Relaxed structures from a DFT study of interstitial H at the 30° Shockley partial in Ge (Fd-3m)

They can include metastable forms and reference structures, such as a clean host or a free molecule. Learned potentials proposed many of the starting structures, and made any amorphous part.

The defect in the perfect supercell (Ge576H, charge +1), relaxed in r2SCAN:
577
Lattice="20.8635 -19.6703 0 20.8635 19.6703 0 0 0 16.0607" pbc="T T T"
Ge 20.865 -17.209 0.001
Ge 23.183 -16.392 0.001
Ge 16.229 -13.925 0.001
Ge 23.18 -13.933 0.001
Ge 18.547 -13.109 0
Ge 25.498 -13.116 0.001
Ge 11.591 -10.65 0
Ge 18.545 -10.652 0
Ge 25.495 -10.657 0.001
Ge 13.909 -9.833 0
Ge 20.864 -9.834 0
Ge 27.814 -9.839 0.002
Ge 13.909 -7.375 0
Ge 20.863 -7.376 0
Ge 27.811 -7.379 0
Ge 9.273 -6.556 0
Ge 16.227 -6.557 0
Ge 23.18 -6.556 0
Ge 30.131 -6.559 0.017
Ge 9.273 -4.098 0
Ge 16.227 -4.099 0
Ge 23.179 -4.098 0
Ge 37.095 -4.097 0.017
Ge 4.637 -3.278 0
Ge 11.591 -3.28 0
Ge 18.545 -3.28 0
Ge 25.495 -3.275 0.002
Ge 4.636 -0.821 0
Ge 11.591 -0.823 0
Ge 18.546 -0.823 0
Ge 25.497 -0.817 0
Ge 32.444 -0.759 0.017
Ge 39.413 -0.815 0.002
Ge 0.004 0.002 0.001
Ge 6.955 -0.003 0
Ge 13.909 -0.005 0
Ge 20.862 -0.001 0
Ge 27.813 0.006 0.002
Ge 34.777 0.021 0.008
Ge 6.953 2.454 0.001
Ge 13.91 2.452 0
Ge 20.864 2.457 0
Ge 27.816 2.465 0.001
Ge 34.774 2.478 0.002
Ge 9.271 3.27 0.001
Ge 16.229 3.269 0.001
Ge 23.181 3.279 0
Ge 30.132 3.289 0.002
Ge 37.095 3.289 0.002
Ge 9.268 5.726 0.002
Ge 16.231 5.726 0.002
Ge 23.183 5.737 0
Ge 30.135 5.746 0
Ge 11.589 6.537 0.002
Ge 18.547 6.551 0.001
Ge 25.499 6.558 0
Ge 32.454 6.563 0.001
Ge 11.586 8.994 0.008
Ge 18.55 9.009 0.002
Ge 25.501 9.016 0
Ge 13.919 9.774 0.017
Ge 20.866 9.833 0
Ge 27.818 9.838 0
Ge 20.868 12.291 0.002
Ge 27.818 12.296 0
Ge 23.184 13.114 0
Ge 23.183 15.572 0
Ge 18.553 16.394 0
Ge 32.413 -3.214 0.069
Ge 13.95 12.229 0.069
Ge 19.707 -16.389 2.008
Ge 19.704 -13.931 2.008
Ge 26.657 -13.936 2.008
Ge 15.069 -13.108 2.009
Ge 22.022 -13.113 2.008
Ge 15.068 -10.651 2.008
Ge 22.02 -10.655 2.008
Ge 28.972 -10.661 2.009
Ge 10.431 -9.832 2.008
Ge 17.387 -9.833 2.008
Ge 24.338 -9.836 2.009
Ge 10.432 -7.375 2.008
Ge 17.386 -7.376 2.008
Ge 24.338 -7.378 2.007
Ge 31.289 -7.389 2.017
Ge 12.75 -6.556 2.008
Ge 19.704 -6.557 2.008
Ge 26.655 -6.557 2.01
Ge 33.599 -6.558 2.019
Ge 5.796 -4.098 2.007
Ge 12.75 -4.099 2.008
Ge 19.704 -4.1 2.008
Ge 26.654 -4.098 2.008
Ge 33.627 -4.096 2.018
Ge 8.114 -3.279 2.008
Ge 15.068 -3.28 2.008
Ge 22.021 -3.278 2.008
Ge 28.972 -3.276 2.012
Ge 35.938 -3.266 2.017
Ge 1.162 -0.819 2.009
Ge 8.113 -0.822 2.008
Ge 15.068 -0.823 2.008
Ge 22.021 -0.82 2.008
Ge 28.973 -0.815 2.008
Ge 35.935 -0.808 2.012
Ge 3.479 0 2.008
Ge 10.432 -0.004 2.008
Ge 17.387 -0.004 2.008
Ge 24.338 0.002 2.008
Ge 31.281 0.03 2.028
Ge 38.255 0.006 2.009
Ge 3.478 2.458 2.008
Ge 10.431 2.453 2.009
Ge 17.388 2.453 2.009
Ge 24.34 2.46 2.008
Ge 31.29 2.483 2.015
Ge 38.252 2.465 2.008
Ge 5.795 3.276 2.008
Ge 12.75 3.269 2.009
Ge 19.705 3.276 2.008
Ge 26.657 3.282 2.009
Ge 33.612 3.289 2.011
Ge 12.751 5.726 2.011
Ge 19.707 5.734 2.009
Ge 26.659 5.74 2.008
Ge 33.614 5.746 2.009
Ge 15.073 6.533 2.015
Ge 8.112 6.551 2.009
Ge 22.023 6.556 2.008
Ge 28.975 6.562 2.008
Ge 15.082 8.986 2.028
Ge 22.025 9.014 2.008
Ge 28.977 9.02 2.008
Ge 10.428 9.823 2.012
Ge 17.39 9.83 2.008
Ge 24.342 9.836 2.008
Ge 17.392 12.291 2.013
Ge 24.342 12.294 2.008
Ge 19.709 13.114 2.008
Ge 26.659 13.115 2.007
Ge 19.708 15.572 2.01
Ge 22.026 16.393 2.008
Ge 20.865 -17.21 4.016
Ge 23.183 -16.392 4.015
Ge 16.227 -13.93 4.015
Ge 23.181 -13.934 4.015
Ge 18.546 -13.112 4.015
Ge 25.499 -13.115 4.016
Ge 11.591 -10.65 4.016
Ge 18.545 -10.654 4.015
Ge 25.497 -10.657 4.015
Ge 13.909 -9.833 4.016
Ge 20.863 -9.835 4.016
Ge 27.815 -9.838 4.016
Ge 13.909 -7.375 4.015
Ge 20.862 -7.377 4.015
Ge 27.814 -7.38 4.016
Ge 9.273 -6.556 4.015
Ge 16.227 -6.557 4.015
Ge 23.18 -6.557 4.015
Ge 30.13 -6.557 4.02
Ge 9.273 -4.098 4.015
Ge 16.227 -4.1 4.015
Ge 23.18 -4.099 4.015
Ge 30.134 -4.099 4.016
Ge 37.097 -4.097 4.02
Ge 4.638 -3.277 4.015
Ge 11.591 -3.28 4.015
Ge 18.545 -3.281 4.015
Ge 25.497 -3.277 4.016
Ge 32.45 -3.275 4.019
Ge 4.637 -0.82 4.016
Ge 11.591 -0.823 4.016
Ge 18.546 -0.824 4.015
Ge 25.497 -0.819 4.016
Ge 32.455 -0.814 4.017
Ge 39.412 -0.817 4.016
Ge 0.003 0.002 4.016
Ge 6.955 -0.001 4.015
Ge 13.909 -0.005 4.016
Ge 20.863 -0.001 4.015
Ge 27.813 0.003 4.017
Ge 34.772 0.008 4.018
Ge 6.955 2.457 4.016
Ge 13.91 2.452 4.016
Ge 20.864 2.457 4.015
Ge 27.816 2.462 4.016
Ge 34.773 2.466 4.016
Ge 9.273 3.275 4.015
Ge 16.229 3.268 4.018
Ge 23.181 3.279 4.015
Ge 30.13 3.291 4.022
Ge 37.092 3.282 4.016
Ge 9.272 5.733 4.016
Ge 16.233 5.724 4.022
Ge 23.183 5.737 4.015
Ge 30.134 5.747 4.018
Ge 11.591 6.549 4.016
Ge 18.547 6.553 4.016
Ge 25.499 6.559 4.015
Ge 32.453 6.563 4.016
Ge 11.591 9.008 4.018
Ge 18.55 9.012 4.017
Ge 25.501 9.017 4.015
Ge 13.908 9.829 4.017
Ge 20.866 9.834 4.016
Ge 27.817 9.839 4.015
Ge 13.914 12.29 4.019
Ge 20.866 12.292 4.016
Ge 27.818 12.296 4.015
Ge 16.229 13.115 4.016
Ge 23.183 13.114 4.015
Ge 23.184 15.572 4.015
Ge 18.55 16.395 4.016
Ge 19.706 -16.39 6.023
Ge 19.704 -13.932 6.023
Ge 26.658 -13.935 6.023
Ge 15.068 -13.111 6.023
Ge 22.022 -13.114 6.023
Ge 15.068 -10.653 6.023
Ge 22.021 -10.655 6.023
Ge 28.975 -10.659 6.023
Ge 10.431 -9.831 6.023
Ge 17.386 -9.834 6.023
Ge 24.339 -9.836 6.023
Ge 10.432 -7.374 6.023
Ge 17.386 -7.377 6.023
Ge 24.338 -7.378 6.023
Ge 31.295 -7.382 6.023
Ge 12.75 -6.556 6.023
Ge 19.704 -6.558 6.023
Ge 26.655 -6.557 6.023
Ge 33.61 -6.557 6.023
Ge 5.796 -4.097 6.023
Ge 12.75 -4.099 6.023
Ge 19.704 -4.1 6.023
Ge 26.657 -4.099 6.023
Ge 33.616 -4.098 6.023
Ge 8.114 -3.278 6.023
Ge 15.068 -3.281 6.023
Ge 22.021 -3.279 6.023
Ge 28.973 -3.275 6.023
Ge 35.932 -3.273 6.023
Ge 1.161 -0.819 6.023
Ge 8.114 -0.821 6.023
Ge 15.069 -0.824 6.023
Ge 22.021 -0.821 6.023
Ge 28.975 -0.817 6.023
Ge 35.934 -0.815 6.023
Ge 3.479 0.001 6.023
Ge 10.432 -0.002 6.023
Ge 17.387 -0.007 6.023
Ge 24.337 0.001 6.023
Ge 31.292 0.004 6.023
Ge 38.252 0.004 6.023
Ge 17.39 2.449 6.023
Ge 3.478 2.459 6.023
Ge 10.432 2.456 6.023
Ge 24.339 2.46 6.023
Ge 31.295 2.464 6.023
Ge 38.251 2.462 6.023
Ge 5.796 3.277 6.023
Ge 12.75 3.273 6.023
Ge 19.705 3.276 6.023
Ge 26.656 3.281 6.023
Ge 33.612 3.284 6.023
Ge 12.751 5.731 6.022
Ge 19.707 5.734 6.023
Ge 26.658 5.74 6.023
Ge 33.613 5.742 6.023
Ge 8.112 6.553 6.023
Ge 15.068 6.551 6.023
Ge 22.024 6.556 6.023
Ge 28.973 6.567 6.022
Ge 15.071 9.011 6.022
Ge 22.026 9.014 6.023
Ge 28.976 9.023 6.022
Ge 10.429 9.83 6.023
Ge 17.388 9.832 6.023
Ge 24.342 9.836 6.023
Ge 17.39 12.291 6.023
Ge 24.342 12.294 6.023
Ge 19.707 13.114 6.023
Ge 26.659 13.116 6.023
Ge 19.708 15.572 6.023
Ge 22.026 16.393 6.023
Ge 20.865 -17.21 8.03
Ge 23.183 -16.392 8.03
Ge 16.227 -13.93 8.03
Ge 23.181 -13.934 8.03
Ge 18.546 -13.112 8.03
Ge 25.499 -13.115 8.03
Ge 11.591 -10.65 8.03
Ge 18.545 -10.654 8.03
Ge 25.497 -10.657 8.03
Ge 13.909 -9.833 8.03
Ge 20.863 -9.835 8.03
Ge 27.815 -9.838 8.029
Ge 13.909 -7.375 8.03
Ge 20.862 -7.377 8.03
Ge 27.814 -7.38 8.029
Ge 9.273 -6.556 8.03
Ge 16.227 -6.557 8.03
Ge 23.18 -6.557 8.03
Ge 30.13 -6.557 8.025
Ge 9.273 -4.098 8.03
Ge 16.227 -4.099 8.03
Ge 23.18 -4.099 8.03
Ge 30.134 -4.099 8.029
Ge 37.097 -4.097 8.025
Ge 4.638 -3.277 8.03
Ge 11.591 -3.28 8.03
Ge 18.545 -3.281 8.031
Ge 25.497 -3.277 8.029
Ge 32.45 -3.275 8.026
Ge 4.637 -0.82 8.03
Ge 11.591 -0.823 8.03
Ge 18.546 -0.824 8.031
Ge 25.497 -0.819 8.03
Ge 32.455 -0.814 8.029
Ge 39.412 -0.817 8.029
Ge 0.003 0.002 8.03
Ge 6.955 -0.001 8.03
Ge 13.909 -0.005 8.03
Ge 20.863 -0.001 8.03
Ge 27.813 0.003 8.029
Ge 34.772 0.008 8.027
Ge 6.954 2.457 8.03
Ge 13.91 2.452 8.029
Ge 20.864 2.457 8.03
Ge 27.816 2.462 8.03
Ge 34.773 2.466 8.029
Ge 9.273 3.275 8.03
Ge 16.229 3.268 8.028
Ge 23.181 3.279 8.03
Ge 30.13 3.292 8.023
Ge 37.092 3.282 8.03
Ge 9.272 5.733 8.03
Ge 16.233 5.724 8.024
Ge 23.183 5.737 8.03
Ge 30.134 5.748 8.027
Ge 11.591 6.549 8.029
Ge 18.547 6.553 8.03
Ge 25.499 6.559 8.03
Ge 32.453 6.563 8.029
Ge 11.591 9.008 8.027
Ge 18.55 9.012 8.029
Ge 25.501 9.017 8.03
Ge 13.908 9.829 8.028
Ge 20.866 9.834 8.03
Ge 27.817 9.839 8.031
Ge 13.913 12.29 8.026
Ge 20.866 12.292 8.029
Ge 27.818 12.296 8.03
Ge 16.229 13.115 8.029
Ge 23.183 13.114 8.03
Ge 23.183 15.572 8.03
Ge 18.55 16.395 8.029
Ge 19.707 -16.389 10.037
Ge 19.704 -13.931 10.037
Ge 26.657 -13.936 10.037
Ge 15.069 -13.108 10.037
Ge 22.022 -13.113 10.037
Ge 15.068 -10.651 10.037
Ge 22.02 -10.655 10.037
Ge 28.972 -10.661 10.036
Ge 10.431 -9.832 10.038
Ge 17.387 -9.833 10.037
Ge 24.338 -9.836 10.037
Ge 10.432 -7.375 10.038
Ge 17.386 -7.376 10.038
Ge 24.338 -7.378 10.038
Ge 31.289 -7.389 10.028
Ge 12.75 -6.556 10.038
Ge 19.704 -6.557 10.038
Ge 26.655 -6.557 10.035
Ge 33.6 -6.559 10.027
Ge 5.796 -4.098 10.038
Ge 12.75 -4.099 10.038
Ge 19.704 -4.1 10.038
Ge 26.654 -4.098 10.037
Ge 33.627 -4.097 10.027
Ge 8.114 -3.279 10.038
Ge 15.068 -3.28 10.038
Ge 22.021 -3.278 10.037
Ge 28.972 -3.276 10.033
Ge 35.938 -3.266 10.028
Ge 1.162 -0.819 10.037
Ge 8.113 -0.822 10.037
Ge 15.068 -0.823 10.038
Ge 22.021 -0.82 10.038
Ge 28.973 -0.815 10.037
Ge 35.935 -0.808 10.034
Ge 3.479 0 10.037
Ge 10.432 -0.004 10.037
Ge 17.387 -0.004 10.038
Ge 24.338 0.002 10.037
Ge 31.281 0.031 10.017
Ge 38.255 0.006 10.036
Ge 3.478 2.458 10.037
Ge 10.431 2.453 10.037
Ge 17.388 2.453 10.037
Ge 24.34 2.46 10.038
Ge 31.29 2.483 10.03
Ge 38.252 2.465 10.037
Ge 5.795 3.276 10.037
Ge 12.75 3.269 10.037
Ge 19.705 3.276 10.038
Ge 26.657 3.282 10.037
Ge 33.612 3.289 10.034
Ge 12.751 5.726 10.034
Ge 19.707 5.734 10.037
Ge 26.659 5.74 10.037
Ge 33.614 5.746 10.037
Ge 15.073 6.532 10.031
Ge 8.111 6.551 10.037
Ge 22.023 6.556 10.038
Ge 28.975 6.562 10.037
Ge 15.082 8.985 10.017
Ge 22.025 9.014 10.037
Ge 28.977 9.02 10.037
Ge 10.428 9.823 10.034
Ge 17.39 9.83 10.037
Ge 24.342 9.836 10.038
Ge 17.391 12.291 10.033
Ge 24.342 12.294 10.037
Ge 19.709 13.113 10.037
Ge 26.659 13.115 10.038
Ge 19.708 15.572 10.036
Ge 22.026 16.393 10.038
Ge 20.865 -17.209 12.045
Ge 23.183 -16.392 12.045
Ge 16.229 -13.925 12.044
Ge 23.18 -13.933 12.045
Ge 18.547 -13.109 12.045
Ge 25.498 -13.115 12.044
Ge 11.591 -10.65 12.045
Ge 18.545 -10.652 12.045
Ge 25.495 -10.657 12.044
Ge 13.909 -9.833 12.045
Ge 20.863 -9.834 12.045
Ge 27.814 -9.839 12.043
Ge 13.909 -7.375 12.046
Ge 20.863 -7.377 12.046
Ge 27.811 -7.379 12.045
Ge 9.273 -6.556 12.045
Ge 16.227 -6.557 12.045
Ge 23.18 -6.556 12.045
Ge 30.131 -6.558 12.028
Ge 9.273 -4.098 12.045
Ge 16.227 -4.099 12.045
Ge 23.179 -4.098 12.045
Ge 37.095 -4.097 12.028
Ge 4.637 -3.278 12.046
Ge 11.591 -3.28 12.046
Ge 18.545 -3.28 12.045
Ge 25.495 -3.275 12.044
Ge 32.413 -3.213 11.976
Ge 4.636 -0.821 12.045
Ge 11.591 -0.823 12.045
Ge 18.546 -0.823 12.045
Ge 25.497 -0.817 12.045
Ge 32.444 -0.758 12.027
Ge 39.413 -0.815 12.043
Ge 0.004 0.002 12.044
Ge 6.955 -0.003 12.045
Ge 13.909 -0.005 12.045
Ge 20.862 -0.001 12.045
Ge 27.813 0.007 12.043
Ge 34.777 0.021 12.038
Ge 6.953 2.454 12.045
Ge 13.91 2.452 12.045
Ge 20.864 2.457 12.045
Ge 27.816 2.465 12.044
Ge 34.774 2.477 12.043
Ge 9.271 3.27 12.045
Ge 16.229 3.269 12.045
Ge 23.181 3.279 12.045
Ge 30.132 3.289 12.043
Ge 37.095 3.289 12.044
Ge 9.268 5.726 12.044
Ge 16.232 5.726 12.043
Ge 23.183 5.737 12.045
Ge 30.135 5.746 12.045
Ge 11.589 6.537 12.043
Ge 18.547 6.551 12.045
Ge 25.499 6.558 12.045
Ge 32.454 6.562 12.045
Ge 11.586 8.993 12.037
Ge 18.55 9.009 12.043
Ge 25.501 9.016 12.045
Ge 13.919 9.773 12.027
Ge 20.866 9.833 12.045
Ge 27.818 9.838 12.045
Ge 13.95 12.228 11.977
Ge 20.868 12.291 12.044
Ge 27.818 12.296 12.045
Ge 23.184 13.114 12.045
Ge 23.183 15.572 12.045
Ge 18.552 16.394 12.045
Ge 30.119 -4.096 12.051
Ge 16.244 13.111 12.051
H 33.614 -5.328 14.048
Ge 19.714 -16.381 14.053
Ge 19.708 -13.925 14.053
Ge 26.649 -13.944 14.053
Ge 15.069 -13.108 14.053
Ge 22.026 -13.11 14.053
Ge 15.068 -10.651 14.053
Ge 22.022 -10.653 14.053
Ge 28.951 -10.684 14.053
Ge 10.431 -9.832 14.053
Ge 17.387 -9.833 14.053
Ge 24.34 -9.835 14.053
Ge 10.432 -7.375 14.053
Ge 17.386 -7.376 14.053
Ge 24.338 -7.377 14.053
Ge 31.215 -7.441 14.053
Ge 33.613 -6.986 14.053
Ge 12.75 -6.556 14.053
Ge 19.704 -6.557 14.053
Ge 26.656 -6.555 14.053
Ge 5.796 -4.098 14.053
Ge 12.75 -4.099 14.053
Ge 19.704 -4.099 14.053
Ge 26.65 -4.097 14.053
Ge 33.614 -3.669 14.053
Ge 8.114 -3.279 14.053
Ge 15.068 -3.281 14.053
Ge 22.021 -3.278 14.053
Ge 28.964 -3.266 14.053
Ge 36.012 -3.214 14.053
Ge 1.16 -0.82 14.053
Ge 8.113 -0.822 14.053
Ge 15.069 -0.823 14.053
Ge 22.021 -0.82 14.053
Ge 28.971 -0.808 14.053
Ge 35.954 -0.759 14.053
Ge 3.478 -0.002 14.053
Ge 10.432 -0.004 14.053
Ge 17.387 -0.005 14.053
Ge 24.338 0.002 14.053
Ge 31.285 0.021 14.053
Ge 38.276 0.029 14.053
Ge 3.474 2.455 14.053
Ge 10.431 2.453 14.053
Ge 17.388 2.453 14.053
Ge 24.34 2.46 14.053
Ge 31.292 2.478 14.053
Ge 38.259 2.482 14.053
Ge 5.792 3.27 14.053
Ge 12.75 3.269 14.053
Ge 19.705 3.275 14.053
Ge 26.657 3.282 14.053
Ge 33.613 3.289 14.053
Ge 12.75 5.726 14.053
Ge 19.706 5.734 14.053
Ge 26.659 5.74 14.053
Ge 33.614 5.746 14.053
Ge 8.104 6.533 14.053
Ge 15.071 6.537 14.053
Ge 22.023 6.556 14.053
Ge 28.975 6.563 14.053
Ge 15.078 8.993 14.053
Ge 22.025 9.014 14.053
Ge 28.977 9.02 14.053
Ge 10.41 9.774 14.053
Ge 17.392 9.823 14.053
Ge 24.342 9.836 14.053
Ge 17.399 12.281 14.053
Ge 24.342 12.293 14.053
Ge 19.713 13.113 14.053
Ge 26.66 13.115 14.053
Ge 19.707 15.57 14.053
Ge 22.025 16.392 14.053
Ge 30.119 -4.097 16.055
Ge 16.244 13.112 16.055
